Relaxed structures: Cr(110) on Y2O3(110) (bixbyite structure)

The metal film is strained to fit the substrate, and the learned potential PET-MAD placed it. DFT then relaxed the substrate's upper half and the film's two nearest planes, with the rest of the film rigid.

The substrate's slab alone (48 O and 32 Y atoms), relaxed in r2SCAN+rVV10:
80
Lattice="-3.0551 8.641 0 -9.1652 0 0 0 0 32.3617" pbc="T T F"
O -3.92 4.39 5.5
O -6.877 6.312 5.565
O -9.703 2.735 5.732
Y -7.374 8.434 5.7
O -5.504 1.663 5.784
Y -7.662 2.129 5.909
Y -4.6 6.423 5.876
Y -1.822 4.477 6.059
O -2.401 6.682 6.081
O -5.33 8.623 6.123
Y -4.784 3.307 7.224
O -8.303 0.817 7.447
Y -1.335 1.385 7.526
O -7.094 3.423 7.501
O -8.297 7.821 7.514
Y -7.466 5.655 7.609
O -2.595 3.245 7.749
O -9.658 5.267 7.75
O -5.146 5.54 7.792
Y -10.524 7.386 7.859
O -2.322 0.101 9.156
O -5.114 2.201 9.238
Y -7.428 2.013 9.287
O -2.597 6.333 9.424
Y -4.58 0.002 9.524
O -9.64 2.306 9.548
Y -1.542 4.313 9.504
O -7.107 6.431 9.734
Y -4.792 6.62 9.735
O -9.907 8.563 9.817
Y -1.72 1.218 11.097
O -7.105 3.055 11.22
O -9.642 5.394 11.198
O -2.582 3.374 11.29
Y -4.781 2.96 11.364
O -5.115 5.175 11.445
Y -10.891 7.281 11.364
O -3.914 0.801 11.519
O -3.914 7.835 11.528
Y -7.44 5.261 11.607
O -6.969 0.005 12.915
O -0.727 1.928 12.999
Y -10.495 4.181 12.992
Y -4.579 6.478 13.232
O -6.837 6.801 13.151
Y -7.639 2.16 13.259
O -2.325 6.163 13.315
Y -4.775 0.134 13.5
O -5.383 2.386 13.469
O -8.311 4.314 13.556
O -2.221 3.514 14.943
O -5.26 5.106 14.928
Y -10.882 7.713 14.859
O -4.059 7.788 15.019
Y -1.328 1.354 15.082
Y -7.455 5.687 15.098
O -3.526 0.939 15.195
O -8.153 1.282 15.294
Y -4.383 3.077 15.313
O -8.685 7.569 15.273
O -8.488 4.413 16.672
Y -4.425 6.326 16.72
O -11.26 6.484 16.679
O -5.619 2.007 16.926
Y -1.558 4.298 17.004
O -6.601 6.588 17.041
Y -7.604 8.6 17.081
O -1.011 2.081 17.196
Y -7.832 2.284 17.328
O -3.815 4.218 17.33
Y -7.971 5.505 18.52
O -4.061 7.398 18.615
O -8.79 7.585 18.555
O -3.488 1.202 18.741
Y -4.816 2.936 18.69
Y -10.899 7.243 18.701
O -8.295 0.809 18.864
Y -1.322 0.805 18.897
O -6.807 3.684 18.932
O -10.125 5.14 18.953

The strained film alone (48 Cr atoms), relaxed in r2SCAN+rVV10:
48
Lattice="-3.0551 8.641 0 -9.1652 0 0 0 0 32.3617" pbc="T T F"
Cr -1.802 0.544 21.235
Cr -4.348 1.264 21.235
Cr -6.894 1.984 21.235
Cr -9.44 2.704 21.235
Cr -2.82 3.424 21.235
Cr -5.366 4.144 21.235
Cr -7.912 4.865 21.235
Cr -10.458 5.585 21.235
Cr -3.839 6.305 21.235
Cr -6.385 7.025 21.235
Cr -8.931 7.745 21.235
Cr -11.476 8.465 21.235
Cr -6.385 0.544 23.287
Cr -8.931 1.264 23.287
Cr -2.311 1.984 23.287
Cr -4.857 2.705 23.287
Cr -7.403 3.425 23.287
Cr -9.949 4.145 23.287
Cr -3.33 4.865 23.287
Cr -5.876 5.585 23.287
Cr -8.422 6.305 23.287
Cr -10.967 7.025 23.287
Cr -4.348 7.745 23.287
Cr -6.894 8.465 23.287
Cr -1.802 0.544 25.35
Cr -4.348 1.264 25.35
Cr -6.894 1.984 25.35
Cr -9.44 2.705 25.35
Cr -2.821 3.425 25.35
Cr -5.367 4.145 25.35
Cr -7.913 4.865 25.35
Cr -10.458 5.585 25.35
Cr -3.839 6.305 25.35
Cr -6.385 7.025 25.35
Cr -8.931 7.745 25.35
Cr -11.477 8.465 25.35
Cr -6.385 0.544 27.433
Cr -8.931 1.264 27.433
Cr -2.312 1.985 27.433
Cr -4.857 2.705 27.433
Cr -7.403 3.425 27.433
Cr -9.949 4.145 27.433
Cr -3.33 4.865 27.433
Cr -5.876 5.585 27.433
Cr -8.422 6.305 27.433
Cr -10.968 7.025 27.433
Cr -4.348 7.745 27.433
Cr -6.894 8.465 27.433
